Relaxed structures: La5NS4

Films of La5NS4 were cut with (010) or (100) faces. Each has the bulk's composition, and bare surfaces. Indices refer to the conventional cell of the ordered crystal (C2/m). On the cubic axes of the simpler crystal in which N and S aren't told apart, (010) is of the type {110} and (100) is of the type {322}. The in-plane lattice was held at the bulk's, and all atoms relaxed.

La5NS4 (R-3m), relaxed in PBEsol:
{"group": "R-3m", "cell": {"a": 3.97, "c": 50.608}, "sites": [["La", "3a", 0, 0, 0], ["La", "6c", 0, 0, 0.1936], ["La", "6c", 0, 0, 0.4023], ["N", "3b", 0, 0, 0.5], ["S", "6c", 0, 0, 0.1038], ["S", "6c", 0, 0, 0.2987]]}

La5NS4 (R-3m), relaxed in r2SCAN+D3(BJ):
{"group": "R-3m", "cell": {"a": 4.006, "c": 51.024}, "sites": [["La", "3a", 0, 0, 0], ["La", "6c", 0, 0, 0.1935], ["La", "6c", 0, 0, 0.4023], ["N", "3b", 0, 0, 0.5], ["S", "6c", 0, 0, 0.1037], ["S", "6c", 0, 0, 0.2987]]}

The (010) surface of La5NS4 (R-3m), 7.9 Å film, relaxed in r2SCAN:
40
Lattice="17.239 -0.0074 0 -0.9348 6.9106 0 0 0 18.9574" pbc="T T F"
S 1.562 1.331 6.311
S 11.545 2.831 6.334
S 4.759 4.072 6.334
S 14.742 5.572 6.311
La 13.659 0.783 6.544
La -0.467 3.455 6.512
La 2.646 6.12 6.544
La 7.007 1.878 6.711
La 9.297 5.025 6.711
N 8.619 -0.004 7.171
N 8.152 3.452 7.969
La 0 0 8.432
S 5.151 0.592 8.436
La 10.039 1.48 8.394
La 3.129 2.69 8.415
La 13.175 4.214 8.415
La 6.266 5.423 8.394
S 11.153 6.311 8.436
S 15.216 2.112 8.452
S 1.088 4.791 8.452
La 13.643 0.758 10.542
S 1.555 1.336 10.505
S 11.621 2.856 10.521
La -0.467 3.455 10.526
S 4.684 4.048 10.521
S 14.749 5.567 10.505
La 2.661 6.145 10.542
La 6.733 1.968 10.563
La 9.571 4.935 10.563
N 8.619 -0.004 10.989
N 8.152 3.452 11.786
La 9.765 1.57 12.246
La 6.539 5.333 12.246
La 0 0 12.445
La 3.113 2.665 12.414
La 13.191 4.238 12.414
S 5.226 0.617 12.623
S 15.209 2.117 12.646
S 1.095 4.786 12.646
S 11.078 6.286 12.623

The (010) surface of La5NS4 (R-3m), 7.9 Å film, relaxed in PBEsol:
40
Lattice="17.0232 -0.0048 0 -0.9221 6.8159 0 0 0 18.9574" pbc="T T F"
S 1.545 1.317 6.35
S 11.394 2.792 6.376
S 4.707 4.019 6.376
S 14.556 5.494 6.35
La 13.475 0.762 6.591
La -0.461 3.408 6.585
La 2.626 6.049 6.591
La 6.911 1.855 6.747
La 9.19 4.956 6.747
N 8.512 -0.002 7.178
N 8.051 3.406 8.032
La 0 0 8.444
La 9.907 1.461 8.431
La 3.095 2.658 8.429
La 13.006 4.153 8.429
La 6.194 5.35 8.431
S 5.09 0.586 8.451
S 15.017 2.079 8.465
S 1.084 4.733 8.465
S 11.011 6.225 8.451
La 13.467 0.745 10.528
S 1.545 1.325 10.493
La 6.655 1.942 10.526
S 11.472 2.817 10.506
La -0.461 3.408 10.513
S 4.629 3.994 10.506
La 9.446 4.869 10.526
S 14.556 5.487 10.493
La 2.634 6.066 10.528
N 8.512 -0.002 10.925
N 8.051 3.406 11.779
La 9.651 1.548 12.21
La 6.45 5.263 12.21
La 0 0 12.372
La 3.087 2.641 12.366
La 13.014 4.17 12.366
S 5.169 0.611 12.582
S 15.017 2.086 12.607
S 1.084 4.725 12.607
S 10.933 6.2 12.582

The (010) surface of La5NS4 (R-3m), 7.9 Å film, relaxed in r2SCAN+D3(BJ):
40
Lattice="17.1649 -0.0063 0 -0.9304 6.8774 0 0 0 18.9574" pbc="T T F"
S 1.559 1.324 6.31
S 11.485 2.823 6.337
S 4.75 4.048 6.337
S 14.675 5.547 6.31
La 13.595 0.787 6.538
La -0.465 3.439 6.51
La 2.639 6.084 6.538
La 6.978 1.867 6.71
La 9.257 5.004 6.71
N 8.582 -0.003 7.169
N 8.117 3.436 7.998
La 0 0 8.431
S 5.129 0.585 8.436
La 9.989 1.477 8.41
La 3.117 2.675 8.418
La 13.117 4.196 8.418
La 6.246 5.394 8.41
S 11.105 6.286 8.436
S 15.15 2.104 8.454
S 1.084 4.767 8.454
La 13.583 0.757 10.54
S 1.549 1.328 10.504
La 6.711 1.955 10.547
S 11.57 2.847 10.522
La -0.465 3.439 10.526
S 4.664 4.024 10.522
La 9.524 4.916 10.547
S 14.685 5.543 10.504
La 2.652 6.114 10.54
N 8.582 -0.003 10.96
N 8.117 3.436 11.789
La 9.722 1.566 12.248
La 6.512 5.306 12.248
La 0 0 12.448
La 3.104 2.645 12.419
La 13.13 4.226 12.419
S 5.215 0.609 12.62
S 15.141 2.109 12.648
S 1.094 4.762 12.648
S 11.019 6.262 12.62

The (100) surface of La5NS4 (R-3m), 13.6 Å film, relaxed in r2SCAN:
40
Lattice="17.239 0 0 0 4.0251 0 0 0 25.9623" pbc="T T F"
S 2.015 0 6.313
La 9.937 2.013 6.943
La 13.914 0 7.066
S 6.056 2.013 7.165
La 0.527 2.013 7.49
La 4.303 0 7.964
N 9.397 0 8.132
S 12.432 2.013 8.531
S 16.106 0 8.952
La 7.849 2.013 9.463
S 2.548 2.013 9.602
La 10.866 0 10.07
S 6.003 0 10.51
La 14.643 2.013 10.479
La 0.894 0 11.114
N 9.532 2.013 11.433
La 4.443 2.013 11.894
S 13.095 0 12.016
La 8.306 0 12.62
S 16.673 2.013 12.645
S 2.896 0 13.317
La 11.262 2.013 13.343
S 6.474 2.013 13.946
La 15.125 0 14.068
N 10.037 0 14.53
La 1.435 2.013 14.849
La 4.926 0 15.483
S 13.566 2.013 15.452
La 8.703 2.013 15.892
S 17.021 0 16.361
La 11.72 0 16.499
S 3.462 2.013 17.011
S 7.137 0 17.432
N 10.172 2.013 17.83
La 15.266 2.013 17.999
La 1.803 0 18.472
S 13.513 0 18.797
La 5.655 2.013 18.897
La 9.632 0 19.019
S 0.314 2.013 19.649

The (100) surface of La5NS4 (R-3m), 13.6 Å film, relaxed in PBEsol:
40
Lattice="17.0232 0 0 0 3.9698 0 0 0 25.9623" pbc="T T F"
S 1.975 0 6.404
La 9.84 1.985 7.022
La 13.721 0 7.202
S 5.98 1.985 7.234
La 0.521 1.985 7.603
La 4.237 0 8.051
N 9.269 0 8.185
S 12.266 1.985 8.602
S 15.895 0 9.028
La 7.752 1.985 9.48
S 2.513 1.985 9.644
La 10.744 0 10.125
S 5.938 0 10.526
La 14.44 1.985 10.534
La 0.892 0 11.145
N 9.414 1.985 11.448
La 4.388 1.985 11.891
S 12.928 0 12.054
La 8.191 0 12.615
S 16.461 1.985 12.649
S 2.863 0 13.313
La 11.132 1.985 13.347
S 6.396 1.985 13.909
La 14.936 0 14.072
N 9.909 0 14.514
La 1.409 1.985 14.818
La 4.884 0 15.428
S 13.386 1.985 15.437
La 8.579 1.985 15.837
S 16.81 0 16.319
La 11.572 0 16.482
S 3.428 1.985 16.935
S 7.057 0 17.36
N 10.054 1.985 17.777
La 15.086 1.985 17.912
La 1.779 0 18.359
S 13.344 0 18.729
La 5.603 1.985 18.76
La 9.484 0 18.94
S 0.325 1.985 19.558

The (100) surface of La5NS4 (R-3m), 13.6 Å film, relaxed in r2SCAN+D3(BJ):
40
Lattice="17.1649 0 0 0 4.0057 0 0 0 25.9623" pbc="T T F"
S 2.02 0 6.322
La 9.867 2.003 6.956
La 13.857 0 7.075
S 6.059 2.003 7.169
La 0.527 2.003 7.502
La 4.296 0 7.977
N 9.345 0 8.155
S 12.374 2.003 8.539
S 16.04 0 8.963
La 7.813 2.003 9.484
S 2.544 2.003 9.605
La 10.821 0 10.087
S 5.972 0 10.521
La 14.579 2.003 10.488
La 0.898 0 11.117
N 9.499 2.003 11.437
La 4.417 2.003 11.899
S 13.041 0 12.021
La 8.264 0 12.623
S 16.605 2.003 12.641
S 2.879 0 13.321
La 11.22 2.003 13.339
S 6.443 2.003 13.942
La 15.067 0 14.064
N 9.986 0 14.526
La 1.422 2.003 14.846
S 13.513 2.003 15.442
La 4.905 0 15.474
La 8.663 2.003 15.876
S 16.941 0 16.358
La 11.672 0 16.478
S 3.445 2.003 16.999
S 7.111 0 17.424
N 10.139 2.003 17.808
La 15.188 2.003 17.985
La 1.792 0 18.46
S 13.426 0 18.793
La 5.628 2.003 18.887
La 9.618 0 19.006
S 0.299 2.003 19.64
